Relaxed structures from a DFT study of a free-standing (100) film of 6 cation layers cut from polar orthorhombic (Pca21) Hf0.5Zr0.5O2; polar axis c, Hf and Zr in alternate planes, in-plane lattice relaxed, with areas as cut, bare, faces named by its polarization as cut

They can include metastable forms, forms that only their symmetry keeps from distorting, and reference structures, such as a clean host or a free molecule. Many lattices were held, and may come from another functional. Learned potentials proposed many of the starting structures, and made any amorphous part.

A film (6 Hf, 24 O and 6 Zr atoms), relaxed in r2SCAN+rVV10 with the lattice free:
36
Lattice="5.0873 0.3379 0 0.3395 5.0866 0 0 0 28.9" pbc="T T F"
O 2.651 2.679 6.985
O 5.323 5.396 6.981
Zr 1.444 3.87 8
Hf 3.82 1.496 8.061
O 5.194 2.837 8.851
O 2.786 5.241 8.867
O 5.006 0.34 9.62
O 2.672 2.687 9.637
Hf 1.261 1.31 10.467
Zr 3.982 4.037 10.507
O 2.821 0.536 11.509
O 0.519 2.91 11.461
O 0.291 0.379 12.204
O 3.075 3.096 12.25
Hf 3.793 1.471 13.246
Zr 1.429 3.858 13.208
O 5.187 2.837 14.138
O 2.783 5.236 14.163
O 5.327 5.405 14.737
O 2.644 2.668 14.762
Hf 1.248 1.303 15.654
Zr 3.971 4.027 15.692
O 0.531 2.928 16.65
O 2.834 0.549 16.696
O 0.276 0.369 17.39
O 3.061 3.08 17.438
Hf 3.803 1.481 18.433
Zr 1.437 3.87 18.392
O 2.459 0.174 19.28
O 5.213 2.859 19.263
O 2.648 2.671 20.049
O 5.327 5.413 20.033
Hf 1.273 1.331 20.839
Zr 3.984 4.043 20.9
O 5.191 2.852 21.915
O 2.776 5.23 21.919
